Relaxed structures from a DFT study of these cases:
- tetrakis(tert-butoxo)hafnium adsorbed on a full inhibitor layer of (dimethylamino)trimethylsilane (bound by SiMe3(NMe2) → SiC5H14N* + ½ H2; 1.9 per nm²) on bare Ru(0001)
- the reaction Hf(OtBu)4 → C16H35HfO4* + H* (by C-H scission; Hf(OtBu)4 = tetrakis(tert-butoxo)hafnium) at a full inhibitor layer of (dimethylamino)trimethylsilane (bound by SiMe3(NMe2) → SiC5H14N* + ½ H2; 1.9 per nm²) on bare Ru(0001)
- the reaction [C5H14NSi]* + Hf(OtBu)4 → OtBu* + [C5H14NSi]Hf(OtBu)3* (Hf(OtBu)4 = tetrakis(tert-butoxo)hafnium) at a full inhibitor layer of (dimethylamino)trimethylsilane (bound by SiMe3(NMe2) → SiC5H14N* + ½ H2; 1.9 per nm²) on bare Ru(0001)
- the reaction Hf(OtBu)4 → Hf(OtBu)3* + OtBu* (Hf(OtBu)4 = tetrakis(tert-butoxo)hafnium) at a full inhibitor layer of (dimethylamino)trimethylsilane (bound by SiMe3(NMe2) → SiC5H14N* + ½ H2; 1.9 per nm²) on bare Ru(0001)
- tetrakis(tert-butoxo)hafnium adsorbed on a full inhibitor layer of (dimethylamino)trimethylsilane (bound by SiMe3(NMe2) → SiC5H14N* + ½ H2; 1.9 per nm²), less one molecule per cell, on bare Ru(0001)
- the reaction Hf(OtBu)4 → C16H35HfO4* + H* (by C-H scission; Hf(OtBu)4 = tetrakis(tert-butoxo)hafnium) at a full inhibitor layer of (dimethylamino)trimethylsilane (bound by SiMe3(NMe2) → SiC5H14N* + ½ H2; 1.9 per nm²), less one molecule per cell, on bare Ru(0001)
- the reaction Hf(OtBu)4 → Hf(OtBu)3* + OtBu* (Hf(OtBu)4 = tetrakis(tert-butoxo)hafnium) at a full inhibitor layer of (dimethylamino)trimethylsilane (bound by SiMe3(NMe2) → SiC5H14N* + ½ H2; 1.9 per nm²), less one molecule per cell, on bare Ru(0001)
- the reaction [C5H14NSi]* + Hf(OtBu)4 → OtBu* + [C5H14NSi]Hf(OtBu)3* (Hf(OtBu)4 = tetrakis(tert-butoxo)hafnium) at a full inhibitor layer of (dimethylamino)trimethylsilane (bound by SiMe3(NMe2) → SiC5H14N* + ½ H2; 1.9 per nm²), less one molecule per cell, on bare Ru(0001)

They can include metastable forms and reference structures, such as a clean host or a free molecule. Learned potentials proposed many of the starting structures, and made any amorphous part.

A slab (C26H64HfN2O4Ru100Si2), relaxed in r2SCAN+rVV10 with the first 50 atoms held:
199
Lattice="13.485 0 0 -6.7425 11.6784 0 0 0 30" pbc="T T F"
Ru 0 1.557 6
Ru 2.697 1.557 6
Ru 5.394 1.557 6
Ru 8.091 1.557 6
Ru 10.788 1.557 6
Ru -1.349 3.893 6
Ru 1.348 3.893 6
Ru 4.045 3.893 6
Ru 6.742 3.893 6
Ru 9.439 3.893 6
Ru -2.697 6.229 6
Ru 0 6.229 6
Ru 2.697 6.229 6
Ru 5.394 6.229 6
Ru 8.091 6.229 6
Ru -4.046 8.564 6
Ru -1.349 8.564 6
Ru 1.348 8.564 6
Ru 4.045 8.564 6
Ru 6.742 8.564 6
Ru -5.394 10.9 6
Ru -2.697 10.9 6
Ru 0 10.9 6
Ru 2.697 10.9 6
Ru 5.394 10.9 6
Ru 1.348 0.779 8.126
Ru 4.045 0.779 8.126
Ru 6.742 0.779 8.126
Ru 9.439 0.779 8.126
Ru 12.136 0.779 8.126
Ru 0 3.114 8.126
Ru 2.697 3.114 8.126
Ru 5.394 3.114 8.126
Ru 8.091 3.114 8.126
Ru 10.788 3.114 8.126
Ru -1.349 5.45 8.126
Ru 1.348 5.45 8.126
Ru 4.045 5.45 8.126
Ru 6.742 5.45 8.126
Ru 9.439 5.45 8.126
Ru -2.697 7.786 8.126
Ru 0 7.786 8.126
Ru 2.697 7.786 8.126
Ru 5.394 7.786 8.126
Ru 8.091 7.786 8.126
Ru -4.046 10.121 8.126
Ru -1.349 10.121 8.126
Ru 1.348 10.121 8.126
Ru 4.045 10.121 8.126
Ru 6.742 10.121 8.126
Ru 2.688 1.577 10.243
Ru 5.397 1.569 10.247
Ru 4.043 3.896 10.245
Ru 6.742 3.894 10.25
Ru 5.396 6.231 10.249
Ru 8.09 6.228 10.248
Ru -1.351 8.558 10.223
Ru 4.045 8.565 10.242
Ru -0.004 1.565 10.264
Ru 8.091 1.559 10.254
Ru 10.786 1.558 10.253
Ru -1.349 3.891 10.254
Ru 1.343 3.896 10.258
Ru 9.433 3.896 10.256
Ru -2.703 6.23 10.255
Ru 0.003 6.227 10.255
Ru 2.698 6.229 10.254
Ru -4.043 8.568 10.253
Ru 1.342 8.574 10.262
Ru 6.739 8.567 10.253
Ru -5.399 10.898 10.25
Ru -2.694 10.886 10.257
Ru 0.01 10.885 10.255
Ru 2.688 10.893 10.256
Ru 5.395 10.901 10.256
Ru 1.368 0.773 12.327
Ru 4.03 0.776 12.276
Ru 6.725 0.782 12.311
Ru 9.46 0.804 12.292
Ru 12.116 0.751 12.293
Ru 8.087 3.122 12.308
Ru 10.744 3.12 12.288
Ru 5.415 3.152 12.299
Ru 4.06 5.448 12.298
Ru 6.729 5.444 12.299
Ru -1.373 5.479 12.293
Ru 1.362 5.483 12.296
Ru 9.442 5.453 12.295
Ru -2.695 7.798 12.293
Ru -0.016 7.764 12.293
Ru 2.713 7.762 12.292
Ru 5.381 7.78 12.299
Ru 8.092 7.787 12.32
Ru -4.056 10.098 12.292
Ru 4.081 10.116 12.287
Ru 6.735 10.123 12.303
Ru -1.353 10.16 12.341
Ru -0.051 3.149 12.393
Ru 2.682 3.095 12.356
Ru 1.4 10.097 12.412
C 2.387 1.906 14.138
C -1.086 11.327 14.127
H 6.379 0.537 14.226
H 1.672 1.006 14.239
H 8.398 8.304 14.454
H 4.739 0.027 14.604
H 3.315 1.535 14.601
N -0.179 3.178 14.716
H 2.052 5.482 14.745
H -0.515 7.693 14.695
N 1.5 10.12 14.727
H 11.492 2.099 14.772
H 3.243 11.309 14.806
H 8.475 0.555 14.883
H -0.542 1.084 14.867
H -1.871 4.436 14.861
H -0.317 5.291 14.872
H 1.773 8.018 14.906
H 3.263 8.974 14.93
H 8.342 4.723 15.102
H 6.686 10.15 15.098
C -0.983 2.03 15.194
C -0.838 4.4 15.227
H 7.299 7.106 15.22
C 2.225 11.315 15.215
Si 1.534 3.072 15.309
C 2.221 8.946 15.268
Si -0.228 10.138 15.281
H 8.914 3.081 15.39
H 5.929 4.015 15.403
C 8.133 7.788 15.399
H -1.948 8.39 15.418
C -0.854 8.39 15.473
H 6.462 2.351 15.642
H 3.335 4.695 15.639
C 2.246 4.777 15.562
H 9.008 7.207 15.703
H -4.322 10.334 15.723
C 8.638 4.018 15.884
H 5.689 8.913 15.876
C 6.521 9.604 16.036
C 6.254 3.293 16.158
H -1.061 2.03 16.289
H -0.861 4.408 16.328
H 2.289 11.315 16.312
H 9.52 4.416 16.394
H -0.555 7.989 16.448
C 7.773 8.838 16.444
H 2.213 8.952 16.366
H 1.87 5.21 16.496
C -4.543 9.798 16.654
H 6.244 10.318 16.818
H 5.443 3.132 16.873
C 7.5 3.806 16.874
H 6.652 0.248 17.05
H 1.2 1.246 17.003
C 1.519 2.29 17.019
H -3.65 9.245 16.959
C -0.301 10.856 17.017
H 2.537 2.318 17.419
H 4.029 6.963 17.361
H -4.782 10.523 17.435
H -1.317 10.711 17.401
O 7.185 5.056 17.462
H 8.227 1.883 17.57
H 0.884 2.833 17.725
O 7.512 8.163 17.663
H 0.377 10.35 17.711
C 7.927 2.849 17.984
H -3.128 6.818 17.978
H 2.522 7.343 18.209
C 3.612 7.36 18.292
H 4.167 4.683 18.374
H 3.939 8.397 18.402
H 8.774 3.268 18.533
H -2.905 5.16 18.572
H 7.106 2.688 18.686
Hf 7.195 6.545 18.664
C -2.743 6.216 18.807
H -1.668 6.393 18.883
H 2.626 4.937 19.214
C 3.708 5.063 19.29
C 4.082 6.53 19.487
O 5.491 6.625 19.581
H -3.637 8.674 19.601
O 8.634 6.344 19.946
H 4.068 4.468 20.132
C -3.461 6.582 20.107
C -3.26 8.061 20.423
H -2.202 8.291 20.574
H 2.4 7.019 20.772
C 3.491 7.073 20.783
H 3.787 8.114 20.922
H 10.335 4.654 21.026
C -2.969 5.707 21.254
H -3.806 8.327 21.33
H -1.901 5.849 21.427
H 3.861 6.495 21.631
H 9.978 5.956 22.169

A slab (C10H28N2Ru100Si2), relaxed in r2SCAN+rVV10 with the first 50 atoms held:
142
Lattice="13.485 0 0 -6.7425 11.6784 0 0 0 25" pbc="T T F"
Ru 0 1.557 6
Ru 2.697 1.557 6
Ru 5.394 1.557 6
Ru 8.091 1.557 6
Ru 10.788 1.557 6
Ru -1.349 3.893 6
Ru 1.348 3.893 6
Ru 4.045 3.893 6
Ru 6.742 3.893 6
Ru 9.439 3.893 6
Ru -2.697 6.229 6
Ru 0 6.229 6
Ru 2.697 6.229 6
Ru 5.394 6.229 6
Ru 8.091 6.229 6
Ru -4.046 8.564 6
Ru -1.349 8.564 6
Ru 1.348 8.564 6
Ru 4.045 8.564 6
Ru 6.742 8.564 6
Ru -5.394 10.9 6
Ru -2.697 10.9 6
Ru 0 10.9 6
Ru 2.697 10.9 6
Ru 5.394 10.9 6
Ru 1.348 0.779 8.126
Ru 4.045 0.779 8.126
Ru 6.742 0.779 8.126
Ru 9.439 0.779 8.126
Ru 12.136 0.779 8.126
Ru 0 3.114 8.126
Ru 2.697 3.114 8.126
Ru 5.394 3.114 8.126
Ru 8.091 3.114 8.126
Ru 10.788 3.114 8.126
Ru -1.349 5.45 8.126
Ru 1.348 5.45 8.126
Ru 4.045 5.45 8.126
Ru 6.742 5.45 8.126
Ru 9.439 5.45 8.126
Ru -2.697 7.786 8.126
Ru 0 7.786 8.126
Ru 2.697 7.786 8.126
Ru 5.394 7.786 8.126
Ru 8.091 7.786 8.126
Ru -4.046 10.121 8.126
Ru -1.349 10.121 8.126
Ru 1.348 10.121 8.126
Ru 4.045 10.121 8.126
Ru 6.742 10.121 8.126
Ru 2.688 1.576 10.24
Ru 5.397 1.57 10.246
Ru 4.043 3.897 10.244
Ru 6.741 3.893 10.249
Ru 8.09 6.229 10.247
Ru -1.35 8.561 10.223
Ru 4.045 8.565 10.242
Ru -0.004 1.565 10.262
Ru 8.092 1.56 10.252
Ru 10.786 1.559 10.254
Ru -1.351 3.893 10.254
Ru 1.343 3.897 10.256
Ru 9.433 3.895 10.256
Ru -2.701 6.231 10.257
Ru 0.002 6.229 10.256
Ru 2.699 6.23 10.254
Ru 5.394 6.23 10.251
Ru -4.045 8.566 10.251
Ru 1.343 8.573 10.261
Ru 6.742 8.565 10.252
Ru -5.399 10.898 10.252
Ru -2.693 10.887 10.256
Ru 0.01 10.885 10.256
Ru 2.689 10.894 10.255
Ru 5.396 10.901 10.255
Ru 12.119 0.749 12.292
Ru 1.367 0.775 12.321
Ru 4.029 0.779 12.275
Ru 6.725 0.785 12.311
Ru 9.458 0.806 12.291
Ru 8.086 3.126 12.309
Ru 10.74 3.123 12.29
Ru 5.416 3.153 12.297
Ru 4.059 5.446 12.297
Ru 6.737 5.448 12.304
Ru -1.372 5.48 12.293
Ru 1.362 5.483 12.294
Ru 9.433 5.46 12.3
Ru -2.708 7.799 12.297
Ru -0.017 7.766 12.294
Ru 2.713 7.763 12.291
Ru 5.395 7.783 12.301
Ru 8.092 7.788 12.307
Ru -4.065 10.082 12.296
Ru 4.086 10.116 12.286
Ru 6.742 10.11 12.304
Ru -1.348 10.164 12.342
Ru -0.052 3.149 12.389
Ru 2.681 3.095 12.351
Ru 1.402 10.098 12.409
C 2.388 1.901 14.129
C -1.074 11.342 14.124
H 6.371 0.569 14.228
H 1.678 0.998 14.233
H 4.742 0.023 14.598
H 3.318 1.535 14.592
N -0.181 3.172 14.703
H 2.04 5.477 14.728
H -0.529 7.731 14.701
N 1.519 10.126 14.715
H 11.49 2.092 14.755
H 3.273 11.301 14.775
H 8.513 0.561 14.86
H -0.543 1.077 14.857
H -1.876 4.427 14.868
H -0.324 5.286 14.859
H 1.777 8.023 14.881
H 3.275 8.968 14.921
C -0.986 2.025 15.18
C -0.839 4.394 15.22
C 2.259 11.318 15.191
Si 1.531 3.068 15.296
C 2.231 8.944 15.251
Si -0.204 10.166 15.28
C 2.243 4.773 15.544
H -1.94 8.436 15.459
C -0.846 8.428 15.488
H 3.333 4.694 15.608
H -1.068 2.029 16.274
H -0.847 4.401 16.32
H 2.33 11.323 16.286
H 2.215 8.941 16.351
H 1.874 5.207 16.479
H -0.527 8.021 16.454
H 6.74 0.299 17.017
H 1.204 1.242 16.994
C 1.515 2.288 17.007
C -0.245 10.913 17.006
H 2.532 2.325 17.408
H -1.259 10.801 17.401
H 0.874 2.828 17.71
H 0.427 10.401 17.701

A slab (C10H28N2Ru100Si2), relaxed in r2SCAN+rVV10 with the first 50 atoms held:
142
Lattice="13.485 0 0 -6.7425 11.6784 0 0 0 25" pbc="T T F"
Ru 0 1.557 6
Ru 2.697 1.557 6
Ru 5.394 1.557 6
Ru 8.091 1.557 6
Ru 10.788 1.557 6
Ru -1.349 3.893 6
Ru 1.348 3.893 6
Ru 4.045 3.893 6
Ru 6.742 3.893 6
Ru 9.439 3.893 6
Ru -2.697 6.229 6
Ru 0 6.229 6
Ru 2.697 6.229 6
Ru 5.394 6.229 6
Ru 8.091 6.229 6
Ru -4.046 8.564 6
Ru -1.349 8.564 6
Ru 1.348 8.564 6
Ru 4.045 8.564 6
Ru 6.742 8.564 6
Ru -5.394 10.9 6
Ru -2.697 10.9 6
Ru 0 10.9 6
Ru 2.697 10.9 6
Ru 5.394 10.9 6
Ru 1.348 0.779 8.126
Ru 4.045 0.779 8.126
Ru 6.742 0.779 8.126
Ru 9.439 0.779 8.126
Ru 12.136 0.779 8.126
Ru 0 3.114 8.126
Ru 2.697 3.114 8.126
Ru 5.394 3.114 8.126
Ru 8.091 3.114 8.126
Ru 10.788 3.114 8.126
Ru -1.349 5.45 8.126
Ru 1.348 5.45 8.126
Ru 4.045 5.45 8.126
Ru 6.742 5.45 8.126
Ru 9.439 5.45 8.126
Ru -2.697 7.786 8.126
Ru 0 7.786 8.126
Ru 2.697 7.786 8.126
Ru 5.394 7.786 8.126
Ru 8.091 7.786 8.126
Ru -4.046 10.121 8.126
Ru -1.349 10.121 8.126
Ru 1.348 10.121 8.126
Ru 4.045 10.121 8.126
Ru 6.742 10.121 8.126
Ru 0.003 1.574 10.247
Ru 2.699 1.558 10.228
Ru 4.048 3.896 10.25
Ru 6.746 3.893 10.248
Ru -2.694 6.215 10.247
Ru 5.392 6.222 10.25
Ru -4.053 8.576 10.24
Ru -1.337 8.572 10.25
Ru 4.048 8.563 10.241
Ru -5.398 10.912 10.213
Ru -2.696 10.899 10.234
Ru 0.002 10.892 10.239
Ru 2.699 10.89 10.247
Ru 5.385 10.888 10.249
Ru 5.4 1.545 10.26
Ru 8.084 1.555 10.257
Ru 10.779 1.565 10.253
Ru -1.333 3.889 10.269
Ru 1.35 3.885 10.261
Ru 9.438 3.893 10.259
Ru -0.002 6.225 10.256
Ru 2.701 6.224 10.258
Ru 8.093 6.226 10.251
Ru 1.336 8.573 10.261
Ru 6.747 8.56 10.255
Ru 1.314 0.741 12.316
Ru 4.048 0.815 12.3
Ru 6.704 0.805 12.299
Ru 9.45 0.804 12.291
Ru 12.14 0.75 12.29
Ru 2.74 3.097 12.286
Ru 5.399 3.1 12.301
Ru 8.085 3.117 12.303
Ru 10.76 3.133 12.299
Ru 4.046 5.449 12.305
Ru 6.75 5.446 12.305
Ru 9.437 5.435 12.299
Ru -1.355 5.459 12.292
Ru 1.362 5.462 12.296
Ru 0.035 7.739 12.32
Ru -2.714 7.773 12.323
Ru 2.714 7.754 12.287
Ru 5.399 7.769 12.301
Ru 8.051 7.759 12.3
Ru -3.987 10.093 12.332
Ru 4.069 10.08 12.282
Ru 6.769 10.111 12.31
Ru 0.028 3.135 12.408
Ru 1.404 10.149 12.39
Ru -1.348 10.089 12.531
C -2.817 9.377 13.835
C 0.076 0.187 14.013
H -2.747 8.214 14.099
H 12.434 0.427 14.155
H 6.893 10.834 14.438
H 9.643 0.284 14.59
Si -0.244 9.925 14.642
N 1.562 10.322 14.577
H 7.914 0.727 14.702
N 0.068 3.055 14.726
H -3.045 9.734 14.843
H 3.13 2.025 14.862
H 11.491 2.535 14.851
H 1.946 4.034 14.941
H -1.655 4.271 14.86
H 0.537 5.101 14.925
H 0.124 7.415 14.87
H 2.324 8.363 14.855
H 3.537 9.651 14.89
C 1.918 11.673 15.017
C -1.306 3.3 15.226
C 2.512 9.386 15.188
Si 0.706 1.43 15.26
C 0.916 4.136 15.28
C -0.267 8.232 15.491
H 2.903 0.444 15.574
H 5.751 0.462 15.618
C 2.537 1.475 15.597
H -1.294 7.968 15.75
C -0.89 11.112 15.969
H 8.757 0.043 16.11
H -1.336 3.305 16.322
H 2.447 9.427 16.284
H -1.874 10.783 16.308
H 0.888 4.135 16.38
H 0.321 8.255 16.414
H 2.739 1.884 16.593
H 12.313 0.86 16.837
H -0.23 11.104 16.843
C -0.095 1.021 16.91
H 0.352 0.094 17.283
H 0.086 1.792 17.664

A slab (C26H64HfN2O4Ru100Si2), relaxed in r2SCAN+rVV10 with the first 50 atoms held:
199
Lattice="13.485 0 0 -6.7425 11.6784 0 0 0 30" pbc="T T F"
Ru 0 1.557 6
Ru 2.697 1.557 6
Ru 5.394 1.557 6
Ru 8.091 1.557 6
Ru 10.788 1.557 6
Ru -1.349 3.893 6
Ru 1.348 3.893 6
Ru 4.045 3.893 6
Ru 6.742 3.893 6
Ru 9.439 3.893 6
Ru -2.697 6.229 6
Ru 0 6.229 6
Ru 2.697 6.229 6
Ru 5.394 6.229 6
Ru 8.091 6.229 6
Ru -4.046 8.564 6
Ru -1.349 8.564 6
Ru 1.348 8.564 6
Ru 4.045 8.564 6
Ru 6.742 8.564 6
Ru -5.394 10.9 6
Ru -2.697 10.9 6
Ru 0 10.9 6
Ru 2.697 10.9 6
Ru 5.394 10.9 6
Ru 1.348 0.779 8.126
Ru 4.045 0.779 8.126
Ru 6.742 0.779 8.126
Ru 9.439 0.779 8.126
Ru 12.136 0.779 8.126
Ru 0 3.114 8.126
Ru 2.697 3.114 8.126
Ru 5.394 3.114 8.126
Ru 8.091 3.114 8.126
Ru 10.788 3.114 8.126
Ru -1.349 5.45 8.126
Ru 1.348 5.45 8.126
Ru 4.045 5.45 8.126
Ru 6.742 5.45 8.126
Ru 9.439 5.45 8.126
Ru -2.697 7.786 8.126
Ru 0 7.786 8.126
Ru 2.697 7.786 8.126
Ru 5.394 7.786 8.126
Ru 8.091 7.786 8.126
Ru -4.046 10.121 8.126
Ru -1.349 10.121 8.126
Ru 1.348 10.121 8.126
Ru 4.045 10.121 8.126
Ru 6.742 10.121 8.126
Ru 2.696 1.557 10.234
Ru 5.397 1.56 10.243
Ru 8.097 1.552 10.243
Ru 6.74 3.897 10.237
Ru 9.449 3.889 10.243
Ru 0 6.218 10.247
Ru -1.352 8.556 10.231
Ru 4.047 8.572 10.246
Ru -2.692 10.887 10.243
Ru -0.002 10.887 10.244
Ru 0.009 1.568 10.255
Ru 10.784 1.553 10.261
Ru -1.342 3.892 10.256
Ru 1.353 3.888 10.257
Ru 4.05 3.903 10.261
Ru -2.705 6.227 10.268
Ru 2.702 6.234 10.262
Ru 5.397 6.233 10.263
Ru 8.081 6.235 10.252
Ru -4.051 8.559 10.256
Ru 1.345 8.568 10.259
Ru 6.737 8.561 10.276
Ru -5.39 10.911 10.26
Ru 2.696 10.894 10.257
Ru 5.385 10.895 10.259
Ru 1.303 0.761 12.336
Ru 4.026 0.762 12.272
Ru 6.749 0.798 12.252
Ru 9.46 0.788 12.285
Ru 12.149 0.783 12.329
Ru 2.726 3.121 12.291
Ru 5.366 3.109 12.288
Ru 10.798 3.109 12.286
Ru 8.103 3.155 12.288
Ru 9.454 5.445 12.321
Ru -1.371 5.465 12.278
Ru 1.377 5.471 12.287
Ru 4.04 5.47 12.315
Ru -2.719 7.777 12.291
Ru -0.005 7.76 12.295
Ru 2.725 7.77 12.297
Ru 8.085 7.813 12.33
Ru -4.053 10.108 12.292
Ru -1.388 10.148 12.316
Ru 4.063 10.114 12.315
Ru 6.748 10.088 12.324
Ru 0.016 3.174 12.386
Ru 6.75 5.42 12.352
Ru 5.38 7.801 12.377
Ru 1.332 10.134 12.358
O 7.936 4.443 13.952
C 0.204 0.503 14.193
H 12.578 0.749 14.267
H 0.361 7.473 14.411
C -1.672 10.643 14.374
H 6.529 2.265 14.472
H 3.288 2.688 14.45
H 5.181 0.03 14.634
H 9.156 0.288 14.579
N 1.237 10.219 14.6
H 7.012 11.176 14.631
H 7.408 0.567 14.716
N 0.125 3.325 14.671
H 1.845 4.569 14.735
H 0.285 5.414 14.739
H 2.28 8.374 14.694
H -1.734 4.297 14.832
H -2.646 10.326 14.753
H 3.258 0.996 14.923
H 9.177 2.406 14.926
H 11.651 2.536 14.926
H 5.564 3.688 14.902
H -1.332 7.407 14.932
H -3.492 8.139 14.85
H 3.271 9.838 14.875
C 1.482 11.597 15.036
C 0.822 4.541 15.119
C 2.313 9.376 15.133
Si 0.99 1.839 15.237
C 2.855 1.98 15.178
C 6.411 3.065 15.213
C -1.241 3.401 15.229
C -0.363 7.843 15.17
Hf 5.62 8.327 15.245
H -4.572 10.3 15.243
C 7.67 3.915 15.272
Si -0.371 9.701 15.258
C 8.89 3.115 15.707
O 7.481 8.153 15.682
H 9.728 3.794 15.873
C -3.623 7.884 15.909
H 3.645 4.563 16.006
H 6.568 5.63 15.963
H -3.657 6.797 15.983
H 10.479 0.268 16.101
O 4.655 6.897 16.104
H -0.015 7.416 16.117
H 1.579 11.671 16.127
H 3.247 2.267 16.159
H 6.174 2.612 16.181
H 0.843 4.607 16.216
C 7.466 5.074 16.22
H 8.315 5.746 16.164
H 2.252 9.285 16.217
H 12.182 0.633 16.299
H -1.219 3.463 16.326
C -4.727 10.061 16.299
H 2.098 6.606 16.402
H -2.757 8.234 16.473
C -4.876 8.552 16.45
O 5.099 9.743 16.476
H 8.69 2.575 16.636
H -5.64 10.558 16.619
C 11.282 0.342 16.829
H -3.884 10.446 16.879
C 4.029 4.771 17.005
C 0.798 1.84 17.125
H 5.026 4.347 17.085
C -0.399 10.137 17.097
H 7.372 4.707 17.246
C 4.05 6.277 17.232
C 2.613 6.773 17.348
H -0.415 11.214 17.278
H 1.4 1.03 17.542
H 1.261 2.769 17.474
H -1.323 9.73 17.52
C 4.76 10.677 17.503
H 11.026 1.12 17.554
H -0.196 1.781 17.555
H 2.584 7.836 17.576
H 3.386 4.281 17.741
H 0.425 9.701 17.668
H 2.6 10.354 17.662
C 8.389 8.156 17.908
H 8.342 7.07 18.003
H 2.083 6.238 18.14
H 6.842 10.969 18.088
H 7.456 8.576 18.276
C 3.496 10.287 18.273
H 5.873 6.23 18.387
C 4.856 6.612 18.483
H -4.276 8.522 18.531
C 5.881 10.751 18.539
H 4.91 7.692 18.622
H 3.577 9.283 18.686
H 5.955 9.808 19.083
H 3.369 10.98 19.108
H 5.662 11.539 19.263
H 4.398 6.166 19.369

A slab (C26H64HfN2O4Ru100Si2), relaxed in r2SCAN+rVV10 with the first 50 atoms held:
199
Lattice="13.485 0 0 -6.7425 11.6784 0 0 0 30" pbc="T T F"
Ru 0 1.557 6
Ru 2.697 1.557 6
Ru 5.394 1.557 6
Ru 8.091 1.557 6
Ru 10.788 1.557 6
Ru -1.349 3.893 6
Ru 1.348 3.893 6
Ru 4.045 3.893 6
Ru 6.742 3.893 6
Ru 9.439 3.893 6
Ru -2.697 6.229 6
Ru 0 6.229 6
Ru 2.697 6.229 6
Ru 5.394 6.229 6
Ru 8.091 6.229 6
Ru -4.046 8.564 6
Ru -1.349 8.564 6
Ru 1.348 8.564 6
Ru 4.045 8.564 6
Ru 6.742 8.564 6
Ru -5.394 10.9 6
Ru -2.697 10.9 6
Ru 0 10.9 6
Ru 2.697 10.9 6
Ru 5.394 10.9 6
Ru 1.348 0.779 8.126
Ru 4.045 0.779 8.126
Ru 6.742 0.779 8.126
Ru 9.439 0.779 8.126
Ru 12.136 0.779 8.126
Ru 0 3.114 8.126
Ru 2.697 3.114 8.126
Ru 5.394 3.114 8.126
Ru 8.091 3.114 8.126
Ru 10.788 3.114 8.126
Ru -1.349 5.45 8.126
Ru 1.348 5.45 8.126
Ru 4.045 5.45 8.126
Ru 6.742 5.45 8.126
Ru 9.439 5.45 8.126
Ru -2.697 7.786 8.126
Ru 0 7.786 8.126
Ru 2.697 7.786 8.126
Ru 5.394 7.786 8.126
Ru 8.091 7.786 8.126
Ru -4.046 10.121 8.126
Ru -1.349 10.121 8.126
Ru 1.348 10.121 8.126
Ru 4.045 10.121 8.126
Ru 6.742 10.121 8.126
Ru 8.102 1.541 10.247
Ru 2.688 1.559 10.238
Ru 5.393 1.569 10.236
Ru 6.737 3.887 10.232
Ru 9.45 3.887 10.244
Ru -0.001 6.225 10.247
Ru 8.086 6.234 10.241
Ru -1.354 8.555 10.219
Ru -2.703 10.885 10.24
Ru 0.002 10.885 10.236
Ru 0.012 1.568 10.266
Ru 10.786 1.552 10.274
Ru -1.344 3.891 10.253
Ru 1.354 3.892 10.255
Ru 4.048 3.902 10.256
Ru -2.705 6.229 10.266
Ru 2.702 6.234 10.262
Ru 5.389 6.237 10.259
Ru -4.047 8.56 10.258
Ru 1.344 8.566 10.251
Ru 4.053 8.575 10.257
Ru 6.737 8.56 10.273
Ru -5.388 10.916 10.261
Ru 2.699 10.892 10.262
Ru 5.388 10.897 10.258
Ru 4.039 0.749 12.281
Ru 6.704 0.786 12.266
Ru 9.458 0.787 12.302
Ru 12.158 0.786 12.34
Ru 2.731 3.122 12.297
Ru 5.356 3.134 12.281
Ru 8.111 3.129 12.289
Ru 10.799 3.102 12.291
Ru 6.752 5.414 12.316
Ru 9.431 5.441 12.326
Ru -1.372 5.487 12.279
Ru 1.368 5.492 12.289
Ru 4.051 5.461 12.309
Ru -2.713 7.792 12.3
Ru -0.02 7.769 12.274
Ru 2.723 7.781 12.299
Ru 8.094 7.818 12.319
Ru -4.063 10.081 12.304
Ru 4.077 10.108 12.323
Ru 6.754 10.075 12.321
Ru -1.367 10.157 12.308
Ru 1.301 0.771 12.357
Ru 0.018 3.195 12.38
Ru 5.388 7.805 12.391
Ru 1.352 10.096 12.358
O 8.009 4.513 13.856
C -1.264 11.492 14.009
H 6.237 0.661 14.164
C 0.262 0.623 14.267
H 12.623 0.786 14.325
H 3.354 2.612 14.394
H 4.552 0.231 14.451
H 8.387 0.58 14.479
N 1.248 10.175 14.587
N 0.138 3.494 14.655
H 1.893 4.693 14.684
H 0.354 5.592 14.659
H -0.682 7.802 14.681
H -6.338 11.316 14.729
H -1.678 4.544 14.785
H 2.912 8.925 14.813
H 3.062 11.227 14.804
H 11.636 2.789 14.864
H 1.378 8.085 14.91
H 5.951 3.203 14.957
C 2.001 11.366 15.013
C 0.867 4.708 15.065
H -4.184 9.978 15.057
H 7.424 2.231 15.171
C -1.23 3.629 15.188
H 6.017 5.579 15.226
H -2.182 8.509 15.186
C 1.893 9 15.196
Si -0.469 10.258 15.155
Si 0.978 2.017 15.271
C 2.832 2.219 15.283
C 7.759 4.356 15.266
H 7.53 6.476 15.288
H -4.077 7.406 15.437
C -1.111 8.527 15.382
Hf 5.515 8.704 15.367
H 3.237 1.217 15.452
C 6.899 3.125 15.506
H 9.578 3.274 15.577
H 9.758 5.032 15.707
C 7.011 5.602 15.672
C 9.109 4.19 15.944
H 3.719 4.996 15.931
H 3.128 2.838 16.132
C -4.261 10.1 16.146
H 1.876 11.537 16.084
H 11.762 1.136 16.222
H 0.893 4.806 16.159
O 7.243 8.779 16.189
O 4.682 10.267 16.169
H -1.231 3.688 16.286
O 4.551 7.347 16.33
H 1.932 9.091 16.284
H -0.926 8.175 16.404
H -4.838 11.002 16.354
C -4.153 7.618 16.508
H 10.043 0.997 16.563
H 6.675 3.025 16.573
H -3.259 10.229 16.559
H 6.919 5.692 16.755
H 1.979 6.768 16.776
C -4.942 8.891 16.772
H 6.593 0.375 16.903
H -3.148 7.721 16.915
C -0.456 11.005 16.891
C 11.036 0.833 16.969
H 8.998 4.116 17.029
H 5.047 4.638 17.036
C 4.056 5.078 16.966
H 8.856 6.778 17.007
C 0.74 2.045 17.152
H -1.467 10.964 17.304
C 4.039 6.547 17.387
C 4.542 11.056 17.355
H -0.26 1.905 17.545
H 1.108 3.015 17.502
H 6.675 11.202 17.515
H 1.39 1.293 17.61
H 3.384 4.501 17.605
H 0.186 10.447 17.579
C 2.587 6.931 17.667
H 2.447 10.556 17.712
H 11.141 1.478 17.845
H 2.499 7.974 17.963
C 5.831 10.936 18.146
C 3.402 10.548 18.233
C -5.028 9.059 18.292
H 5.934 6.525 18.429
H 2.189 6.312 18.474
H 5.959 9.904 18.471
C 4.89 6.761 18.636
H 3.609 9.534 18.572
H -5.366 10.048 18.586
H 7.783 8.312 18.717
H -4.036 8.903 18.72
H 4.835 7.8 18.969
H 5.825 11.584 19.025
H 3.31 11.188 19.114
H 4.545 6.12 19.45
